Relaxed surfaces of Ca3Sc4O9 (C2/m)

Miller indices refer to the conventional cell with roughly a = 10.6 Å, b = 3.1 Å, c = 12.1 Å, beta = 102.2°. A slab's termination, or an adsorbate's site, needn't be the most stable one. Unless it was free, the lattice is the bulk crystal's, which may come from another functional.

A (001) slab (3 Ca, 9 O and 4 Sc atoms), relaxed in r2SCAN with the first 6 atoms held:
16
Lattice="3.1192 0 0 -1.5596 5.2674 0 0 0 25.4264" pbc="T T F"
Ca 1.56 0.122 11.163
O 0 1.803 11.218
O 1.56 4.125 12.588
Sc 0 2.774 13.011
O 1.56 1.592 13.89
Ca 0 0 14.54
O 0 3.892 7.561
Sc 1.56 4.999 8.05
O 1.56 1.225 8.72
Sc 0 2.615 9.332
O 1.56 4.019 9.78
O 0 3.701 15.233
Sc 1.56 2.488 16.129
O 0 1.104 16.552
Ca 0 4.95 17.635
O 1.56 3.496 17.772

A (203) slab (24 Ca, 72 O and 32 Sc atoms), relaxed in r2SCAN:
128
Lattice="6.2384 0 0 -1.5596 21.8309 0 0 0 26.4286" pbc="T T F"
O 4.678 4.13 7.945
O 3.132 6.948 8.031
O -0.016 6.953 8.027
O 1.559 9.696 8.229
O 4.677 9.742 8.165
O 1.56 12.977 8.325
O 4.679 12.98 8.33
O 1.561 15.74 8.609
O 4.679 15.74 8.606
Ca 0.005 11.099 8.712
Ca 3.111 11.101 8.71
Ca 0.001 17.287 8.733
Ca 3.12 17.297 8.736
Sc 1.559 7.919 8.844
Sc 4.676 7.994 8.821
Sc -0.001 14.178 8.765
Sc 3.12 14.181 8.765
O 1.564 19.15 8.845
Sc -0.124 5.204 8.912
Sc 3.241 5.197 8.919
O 4.677 19.148 8.851
Ca 4.678 2.209 8.992
O 0.003 0.103 9.242
O 3.12 0.104 9.25
Sc 0.002 20.462 9.19
Sc 3.121 20.508 9.19
Ca 1.563 1.842 9.521
O 0.045 3.286 10.039
O 3.078 3.28 10.047
O 1.557 5.881 9.997
O 4.679 5.985 10.084
O -0.004 8.573 10.607
O 3.121 8.572 10.606
O 1.559 11.382 10.833
O 4.679 11.374 10.832
O -0.001 14.067 10.773
O 3.12 14.067 10.773
O 0.001 17.375 11
O 3.12 17.373 11.003
O 0.003 20.19 11.176
O 3.12 20.185 11.171
Sc 1.561 18.598 11.516
Sc 4.68 18.597 11.514
Ca 6.218 0.002 11.747
Sc 1.559 9.488 11.717
Sc 4.678 9.48 11.734
Ca 1.56 15.399 11.716
Ca 4.679 15.4 11.721
Ca 3.143 0 11.754
Ca 0.012 6.487 11.783
Ca 3.105 6.488 11.778
Sc -0.002 12.299 11.839
Sc 3.12 12.299 11.839
O 1.554 1.656 11.949
Sc -0.008 3.227 12.016
Sc 3.128 3.216 12.047
O 4.691 1.683 12.107
O 1.553 4.503 12.492
O 4.683 4.518 12.474
O 0 10.418 12.903
O 3.119 10.419 12.902
O 1.56 7.685 12.993
O 4.677 7.674 12.993
O 1.56 13.13 13.215
O 4.679 13.129 13.214
O 1.562 18.585 13.435
O 4.679 18.574 13.435
O 0 15.841 13.526
O 3.12 15.841 13.527
O -1.553 21.757 13.936
O 1.555 21.741 13.954
O 3.107 2.746 14.321
Sc 1.568 1.201 14.413
Sc 4.67 1.212 14.382
O 0.006 2.772 14.48
Sc 0.002 13.96 14.589
Sc 3.118 13.96 14.59
Ca -0.012 19.773 14.645
Ca 1.58 4.426 14.682
Ca 4.655 4.428 14.675
Ca 1.56 10.859 14.707
Ca 4.678 10.86 14.712
Sc 1.56 16.78 14.695
Sc 4.68 16.771 14.711
Ca 3.134 19.771 14.651
Sc 1.559 7.663 14.915
Sc 4.677 7.661 14.913
O -0.003 6.069 15.252
O 3.119 6.074 15.257
O -0.001 8.884 15.429
O 3.118 8.886 15.426
O 1.56 14.885 15.597
O 4.679 14.877 15.596
O 0.001 12.192 15.656
O 3.119 12.192 15.656
O 0.004 17.686 15.822
O 3.117 17.687 15.822
O 1.559 20.274 16.345
O 1.515 1.142 16.389
O 4.72 1.148 16.382
O 4.682 20.378 16.432
Ca -0.003 2.586 16.908
O 1.557 4.326 17.187
O 4.678 4.325 17.179
Sc -0.002 5.797 17.239
Sc 3.118 5.752 17.239
Ca 3.12 2.219 17.436
Sc 0.124 21.055 17.517
Sc 2.997 21.062 17.509
O 1.561 7.111 17.578
O 4.675 7.109 17.584
Sc 1.562 18.265 17.607
Sc 4.68 18.34 17.584
Ca -0.001 8.972 17.696
Ca 3.119 8.962 17.693
Sc 0.001 12.081 17.664
Sc 3.119 12.079 17.664
Ca -0.005 15.16 17.716
Ca 3.127 15.158 17.718
O 1.56 10.519 17.822
O 4.677 10.52 17.82
O 1.56 13.279 18.099
O 4.679 13.282 18.103
O 4.68 16.563 18.199
O 1.562 16.518 18.264
O 0.016 19.306 18.401
O 3.106 19.311 18.397
O 3.12 0.299 18.483

A (001) slab (3 Ca, 9 O and 4 Sc atoms), relaxed in r2SCAN with the first 6 atoms held:
16
Lattice="3.1192 0 0 -1.5596 5.2674 0 0 0 25.4709" pbc="T T F"
Sc 1.56 2.494 10.99
O 0 1.142 11.413
O 1.56 3.465 12.783
Ca 0 5.145 12.838
O 0 1.205 14.253
Sc 1.56 2.574 14.622
O 1.56 3.981 7.571
Sc 0 2.924 8.119
O 1.56 1.623 8.896
Ca 0 0.063 9.385
O 0 3.709 10.093
O 0 3.968 15.37
Sc 0 0.134 16.172
O 1.56 1.525 16.567
Ca 0 2.968 17.676
O 1.56 4.423 17.844

A (11-1) slab (12 Ca, 36 O and 16 Sc atoms), relaxed in r2SCAN with the first 25 atoms held:
64
Lattice="5.4934 0 0 2.1613 12.0363 0 0 0 27.0019" pbc="T T F"
Ca 4.608 0.563 11.246
O 2.942 6.581 11.246
O 5.674 10.622 11.295
O 5.614 7.83 11.812
Ca 4.048 4.154 12.045
O 2.639 1.398 12.149
Sc 3.935 11.247 12.307
O 3.004 9.434 12.374
Sc 1.14 6.05 12.461
Sc 3.858 7.675 12.969
Sc 1.063 2.479 13.122
O 1.994 4.292 13.055
O 0.198 0.292 13.281
Ca 6.444 9.571 13.385
O 4.878 5.896 13.617
O 4.817 3.104 14.134
Ca 3.722 1.126 14.183
O 2.056 7.145 14.183
O 4.789 11.185 14.232
O 4.728 8.393 14.75
Ca 3.162 4.718 14.982
O 1.753 1.961 15.086
Sc 3.05 11.81 15.245
O 2.119 9.997 15.312
Sc 5.748 6.614 15.398
Ca 2.55 8.174 7.718
Ca 5.327 0.141 8.231
O 0.754 2.114 8.432
O 6.669 10.088 8.371
O 3.713 6.115 8.494
O 6.629 7.229 8.97
O 3.434 0.647 9.22
Ca 4.91 3.675 9.161
O 3.939 8.91 9.236
Sc 4.966 10.689 9.436
Sc 2.18 5.585 9.665
Sc 4.854 7.109 9.887
Sc 1.899 1.867 10.044
O 2.871 3.691 10.021
O 3.205 11.693 10.253
Ca 1.931 9.085 10.448
O 5.768 5.321 10.656
O 5.668 2.555 11.236
Sc 2.991 8.237 15.793
Sc 5.743 3.064 16.005
O 1.112 4.895 15.965
O 4.781 0.757 16.294
O 3.961 6.38 16.476
Ca 5.524 10.188 16.567
O 4.021 3.635 17.123
O 6.624 7.698 17.136
O 3.884 11.801 17.138
Ca 2.887 1.665 17.359
O 3.859 8.847 17.584
O 1.125 2.882 17.938
Ca 2.053 5.222 18.009
Sc 5.49 0.196 18.153
Sc 4.671 6.956 18.272
O 6.858 10.465 18.481
Sc 2.212 8.66 18.603
Sc 5.017 3.434 18.85
O 4.396 1.559 19.128
O 5.556 5.373 19.07
O 2.986 6.964 19.287

A (111) slab (12 Ca, 36 O and 16 Sc atoms), relaxed in r2SCAN:
64
Lattice="5.4934 0 0 -1.561 12.3911 0 0 0 25.9606" pbc="T T F"
O 2.188 0.019 7.674
O 1.844 5.438 7.669
Sc 0.872 7.144 8.119
O 0.285 9.002 8.057
O 2.941 10.504 8.101
Ca 0.322 3.985 8.392
Ca -1.471 12.307 8.463
Sc 2.733 1.614 8.662
Sc 1.161 10.674 8.745
O 3.749 3.387 8.903
O -0.715 6.198 8.897
Ca 3.755 8.806 9.144
Sc 2.94 5.269 9.364
O 0.989 1.838 9.521
O 1.932 7.075 9.812
O 3.656 0.563 10.018
O -0.424 11.265 10.32
O 1.173 4.512 10.446
O 1.96 9.728 10.686
Sc 0.104 6.352 10.892
Ca 4.865 2.711 11.062
O -0.68 8.212 11.073
Sc 1.909 0.747 11.37
Ca 3.069 11.488 11.484
O 3.842 5.296 11.56
Sc 0.282 9.87 11.773
Ca 2.739 7.865 11.998
O 2.839 2.44 12.052
Sc 2.046 4.297 12.302
O 0.195 0.854 12.46
O 1.031 6.134 12.709
O 1.084 11.8 12.741
O 4.124 10.291 13.219
O 0.245 3.566 13.252
O 1.081 8.847 13.501
Sc 4.723 5.404 13.659
O 3.93 7.261 13.909
Ca 4.03 1.836 13.963
Sc -0.567 12.222 14.188
O 2.927 4.405 14.401
Ca 2.139 10.604 14.477
Sc -0.633 8.954 14.59
O 1.956 1.488 14.888
Ca 1.904 6.99 14.899
Sc 1.172 3.349 15.069
O 3.248 12.364 15.275
O 0.103 5.189 15.515
O 0.139 10.827 15.64
O 3.113 9.138 15.942
O 4.837 2.625 16.149
O 0.287 7.863 16.439
Sc 3.829 4.432 16.597
Ca 3.015 0.894 16.816
O 1.991 3.503 17.064
O 3.02 6.314 17.058
Sc 4.047 11.418 17.216
Sc 4.037 8.087 17.298
Ca 1.186 9.785 17.498
Ca 0.954 5.716 17.568
Sc 0.403 2.557 17.842
O 0.991 0.698 17.904
O 2.267 11.588 17.86
O 4.925 4.263 18.292
O -0.912 9.682 18.287
